Relaxed structures: P63/mmc MoTe2(0001) on P312 SrGeTeO6(11-20)

9 cells of MoTe2(0001) on 2 of SrGeTeO6(11-20), with [11-20] along [1-101]; the film is strained by +1.5% and −4.7% in the plane and +1.6% along its normal. The learned potential PET-MAD placed the film on the substrate, for up to three pairs of terminations. DFT then relaxed up to 6 Å on each side of the interface, with the rest of the substrate held and the rest of the film rigid, and the same atoms of each slab alone.

The interface (16 Ge, 36 Mo, 96 O, 16 Sr and 88 Te atoms), relaxed in r2SCAN+rVV10:
252
Lattice="5.3973 8.7767 0 -5.3973 8.7767 0 0 0 61.44" pbc="T T F"
O -1.61 6.067 6.886
O -1.61 14.844 6.886
O -1.61 2.664 6.973
O -1.61 11.441 6.973
O -1.023 8.753 7.726
O 4.374 8.753 7.726
Sr -0.092 4.234 7.949
Sr -0.092 13.01 7.949
Te -2.252 7.309 8.036
Te 3.145 7.309 8.036
O -3.471 8.824 8.025
O 1.926 8.824 8.025
Ge -2.21 10.238 7.989
Ge 3.187 10.238 7.989
O -3.671 6.219 8.861
O 1.727 6.219 8.861
O -3.716 11.321 8.872
O 1.681 11.321 8.872
O -1.48 7.04 9.746
O 3.917 7.04 9.746
O -1.515 10.435 9.69
O 3.883 10.435 9.69
O -1.681 4.399 9.862
O -1.681 13.176 9.862
Sr -5.164 8.781 10.207
Sr 0.233 8.781 10.207
Ge -2.736 5.836 10.521
Ge 2.661 5.836 10.521
Te -2.751 11.688 10.5
Te 2.647 11.688 10.5
O 1.507 4.414 10.996
O 1.507 13.191 10.996
O -3.778 7.112 11.43
O 1.619 7.112 11.43
O -3.804 10.414 11.495
O 1.593 10.414 11.495
O -1.712 2.79 12.129
O -1.702 5.949 12.105
O -1.712 11.567 12.129
O -1.702 14.726 12.105
O -1.624 8.79 12.442
O 3.773 8.79 12.442
Sr 0 4.388 13.047
Te -2.699 7.314 13.047
Te 2.699 7.314 13.047
Ge -2.699 10.239 13.047
Ge 2.699 10.239 13.047
Sr 0 13.165 13.047
O -3.774 8.79 13.652
O 1.624 8.79 13.652
O 1.624 2.711 14
O 1.624 6.052 14.023
O 1.624 11.488 14
O 1.624 14.829 14.023
O -1.624 7.1 14.627
O 3.773 7.1 14.627
O -1.624 10.441 14.605
O 3.773 10.441 14.605
O -1.624 4.401 14.976
O -1.624 13.178 14.976
Sr 0 0 15.581
Ge -2.699 5.851 15.581
Ge 2.699 5.851 15.581
Sr 0 8.777 15.581
Te -2.699 11.702 15.581
Te 2.699 11.702 15.581
O 1.624 4.401 16.185
O 1.624 13.178 16.185
O -3.774 7.1 16.534
O 1.624 7.1 16.534
O -3.774 10.441 16.556
O 1.624 10.441 16.556
O -1.624 6.052 17.139
O -1.624 14.829 17.139
O -1.624 2.712 17.161
O -1.624 11.488 17.161
O -1.624 8.79 17.509
O 3.773 8.79 17.509
Sr 0 4.388 18.114
Te -2.699 7.314 18.114
Te 2.699 7.314 18.114
Ge -2.699 10.239 18.114
Ge 2.699 10.239 18.114
Sr 0 13.165 18.114
O -3.774 8.79 18.719
O 1.624 8.79 18.719
O 1.624 2.711 19.067
O 1.624 6.052 19.09
O 1.624 11.488 19.067
O 1.624 14.829 19.09
O -1.624 7.1 19.695
O 3.773 7.1 19.695
O -1.624 10.441 19.672
O 3.773 10.441 19.672
O -1.624 4.401 20.043
O -1.624 13.178 20.043
Sr 0 0 20.648
Ge -2.699 5.851 20.648
Ge 2.699 5.851 20.648
Sr 0 8.777 20.648
Te -2.699 11.702 20.648
Te 2.699 11.702 20.648
O 1.624 4.401 21.253
O 1.624 13.178 21.253
O -3.694 7.172 21.567
O 1.697 7.168 21.575
O -3.702 10.361 21.598
O 1.7 10.352 21.595
O -1.609 2.713 22.243
O -1.597 6.041 22.203
O -1.604 14.806 22.2
O -1.612 11.494 22.254
O -1.52 8.804 22.692
O 3.88 8.79 22.692
Te -2.655 7.312 23.182
Te 2.742 7.3 23.186
Ge -2.661 10.232 23.178
Ge 2.744 10.226 23.165
Sr -0.178 4.388 23.401
Sr -0.196 13.167 23.434
O -3.729 8.79 23.81
O 1.689 8.787 23.83
O 1.533 2.69 23.965
O 1.521 6.053 24.018
O 1.529 11.453 23.959
O 1.533 14.821 23.995
O 3.733 6.916 24.784
O -1.685 6.963 24.805
O -1.71 10.577 24.848
O 3.722 10.614 24.801
O -1.861 4.457 25.583
Te 2.337 11.711 25.644
O -1.875 13.194 25.6
Ge 2.27 5.836 25.692
Ge -3.147 5.861 25.682
Sr 0.08 8.625 25.744
Te -3.105 11.684 25.679
Sr 0.027 17.399 25.705
O 1.096 4.361 26.022
O 1.111 13.133 26.008
O -3.794 7.067 26.677
O 1.698 7.061 26.71
O -3.869 10.384 26.69
O 1.677 10.415 26.723
Te -1.224 8.772 29.346
Te -1.25 2.922 29.355
Te -3.017 5.813 29.385
Te 0.543 5.833 29.373
Te -4.846 8.769 29.372
Te 2.365 8.776 29.38
Te -3.008 11.735 29.391
Te 0.557 11.717 29.386
Te -1.23 14.632 29.355
Mo 0.561 1.984 31.158
Mo -1.229 4.883 31.204
Mo 2.368 4.931 31.188
Mo -3.026 7.821 31.153
Mo 0.56 7.82 31.175
Mo 4.157 7.821 31.186
Mo -1.226 10.749 31.18
Mo 2.36 10.759 31.185
Mo 0.554 13.69 31.193
Te -1.228 2.903 33.004
Te -3.032 5.853 32.996
Te 0.564 5.851 33.008
Te -4.821 8.775 32.973
Te -1.241 8.765 32.985
Te 2.356 8.771 32.993
Te -3.034 11.702 32.98
Te 0.559 11.7 33.002
Te -1.236 14.633 33.015
Te 0.57 2.009 36.51
Te -1.23 4.935 36.51
Te 2.369 4.935 36.51
Te -3.029 7.861 36.51
Te 0.57 7.861 36.51
Te 4.168 7.861 36.51
Te -1.23 10.786 36.51
Te 2.369 10.786 36.51
Te 0.57 13.712 36.51
Mo -1.23 2.958 38.328
Mo -3.029 5.883 38.328
Mo 0.569 5.883 38.328
Mo -4.828 8.809 38.328
Mo -1.23 8.809 38.328
Mo 2.369 8.809 38.328
Mo -3.029 11.735 38.328
Mo 0.569 11.735 38.328
Mo -1.23 14.66 38.328
Te 0.568 2.008 40.148
Te -1.231 4.934 40.148
Te 2.367 4.934 40.148
Te -3.03 7.859 40.148
Te 0.568 7.859 40.148
Te 4.166 7.859 40.148
Te -1.231 10.785 40.148
Te 2.367 10.785 40.148
Te 0.568 13.71 40.148
Te -1.234 2.955 43.741
Te -3.034 5.881 43.741
Te 0.565 5.881 43.741
Te -4.833 8.807 43.741
Te -1.234 8.807 43.741
Te 2.364 8.807 43.741
Te -3.034 11.732 43.741
Te 0.565 11.732 43.741
Te -1.234 14.658 43.741
Mo 0.565 2.006 45.558
Mo -1.234 4.932 45.558
Mo 2.364 4.932 45.558
Mo -3.034 7.857 45.558
Mo 0.565 7.858 45.558
Mo 4.163 7.857 45.558
Mo -1.234 10.783 45.558
Mo 2.364 10.783 45.558
Mo 0.565 13.709 45.558
Te -1.232 2.954 47.376
Te -3.032 5.88 47.376
Te 0.567 5.88 47.376
Te -4.831 8.806 47.376
Te -1.233 8.806 47.376
Te 2.366 8.806 47.376
Te -3.032 11.731 47.376
Te 0.567 11.731 47.376
Te -1.233 14.657 47.376
Te 0.573 2.008 50.9
Te -1.226 4.934 50.9
Te 2.372 4.934 50.9
Te -3.025 7.859 50.9
Te 0.573 7.859 50.9
Te 4.171 7.859 50.9
Te -1.226 10.785 50.9
Te 2.372 10.785 50.9
Te 0.573 13.71 50.9
Mo -1.227 2.956 52.716
Mo -3.026 5.881 52.716
Mo 0.572 5.881 52.716
Mo -4.826 8.807 52.716
Mo -1.227 8.807 52.716
Mo 2.371 8.807 52.716
Mo -3.027 11.732 52.716
Mo 0.572 11.732 52.716
Mo -1.227 14.658 52.716
Te 0.572 2.007 54.527
Te -1.227 4.932 54.527
Te 2.372 4.932 54.527
Te -3.026 7.858 54.527
Te 0.572 7.858 54.527
Te 4.171 7.858 54.527
Te -1.227 10.784 54.527
Te 2.371 10.784 54.527
Te 0.572 13.709 54.527

The strained slab of P63/mmc MoTe2(0001) alone (36 Mo and 72 Te atoms), relaxed in r2SCAN+rVV10:
108
Lattice="5.3973 8.7767 0 -5.3973 8.7767 0 0 0 38.4" pbc="T T F"
Te -1.22 2.924 6.616
Te -3.019 5.85 6.616
Te 0.579 5.85 6.616
Te -4.819 8.775 6.616
Te -1.22 8.775 6.616
Te 2.378 8.775 6.616
Te -3.019 11.701 6.616
Te 0.579 11.701 6.616
Te -1.22 14.627 6.616
Mo 0.578 1.975 8.428
Mo -1.221 4.901 8.428
Mo 2.377 4.901 8.428
Mo -3.02 7.826 8.428
Mo 0.578 7.826 8.428
Mo 4.176 7.826 8.428
Mo -1.221 10.752 8.428
Mo 2.377 10.752 8.428
Mo 0.578 13.677 8.428
Te -1.22 2.922 10.244
Te -3.019 5.848 10.244
Te 0.579 5.848 10.244
Te -4.818 8.773 10.244
Te -1.22 8.773 10.244
Te 2.378 8.773 10.244
Te -3.019 11.699 10.244
Te 0.579 11.699 10.244
Te -1.22 14.624 10.244
Te 0.574 1.979 13.767
Te -1.225 4.904 13.767
Te 2.373 4.904 13.767
Te -3.024 7.83 13.767
Te 0.574 7.83 13.767
Te 4.172 7.83 13.767
Te -1.225 10.756 13.767
Te 2.373 10.756 13.767
Te 0.574 13.681 13.767
Mo -1.225 2.927 15.585
Mo -3.024 5.853 15.585
Mo 0.574 5.853 15.585
Mo -4.823 8.778 15.585
Mo -1.225 8.778 15.585
Mo 2.373 8.778 15.585
Mo -3.024 11.704 15.585
Mo 0.574 11.704 15.585
Mo -1.225 14.63 15.585
Te 0.572 1.978 17.404
Te -1.227 4.903 17.404
Te 2.372 4.903 17.404
Te -3.026 7.829 17.404
Te 0.572 7.829 17.404
Te 4.171 7.829 17.404
Te -1.227 10.754 17.404
Te 2.372 10.754 17.404
Te 0.572 13.68 17.404
Te -1.23 2.925 20.998
Te -3.029 5.85 20.998
Te 0.569 5.851 20.998
Te -4.828 8.776 20.998
Te -1.23 8.776 20.998
Te 2.368 8.776 20.998
Te -3.029 11.702 20.998
Te 0.569 11.702 20.998
Te -1.23 14.627 20.998
Mo 0.569 1.976 22.815
Mo -1.23 4.901 22.815
Mo 2.368 4.901 22.815
Mo -3.029 7.827 22.815
Mo 0.569 7.827 22.815
Mo 4.167 7.827 22.815
Mo -1.23 10.753 22.815
Mo 2.368 10.753 22.815
Mo 0.569 13.678 22.815
Te -1.228 2.924 24.633
Te -3.027 5.849 24.633
Te 0.571 5.849 24.633
Te -4.826 8.775 24.633
Te -1.228 8.775 24.633
Te 2.37 8.775 24.633
Te -3.027 11.701 24.633
Te 0.571 11.701 24.633
Te -1.228 14.626 24.633
Te 0.577 1.978 28.157
Te -1.222 4.903 28.157
Te 2.376 4.903 28.157
Te -3.021 7.829 28.157
Te 0.577 7.829 28.157
Te 4.175 7.829 28.157
Te -1.222 10.754 28.157
Te 2.376 10.754 28.157
Te 0.577 13.68 28.157
Mo -1.223 2.925 29.972
Mo -3.022 5.851 29.972
Mo 0.576 5.851 29.972
Mo -4.821 8.776 29.972
Mo -1.223 8.776 29.972
Mo 2.375 8.776 29.972
Mo -3.022 11.702 29.972
Mo 0.576 11.702 29.972
Mo -1.223 14.627 29.972
Te 0.577 1.976 31.784
Te -1.222 4.902 31.784
Te 2.376 4.902 31.784
Te -3.021 7.827 31.784
Te 0.577 7.827 31.784
Te 4.175 7.827 31.784
Te -1.222 10.753 31.784
Te 2.376 10.753 31.784
Te 0.577 13.679 31.784
